Relaxed crystal structures

PdCu2Zn (P4/mmm), relaxed in r2SCAN:
{"group": "P4/mmm", "cell": {"a": 3.665, "c": 3.802}, "sites": [["Pd", "1a", 0, 0, 0], ["Zn", "1c", 0.5, 0.5, 0], ["Cu", "2e", 0, 0.5, 0.5]]}

Mg2PdCu (Fm-3m), relaxed in r2SCAN:
{"group": "Fm-3m", "cell": {"a": 6.282}, "sites": [["Pd", "4a", 0, 0, 0], ["Cu", "4b", 0.5, 0.5, 0.5], ["Mg", "8c", 0.25, 0.25, 0.25]]}
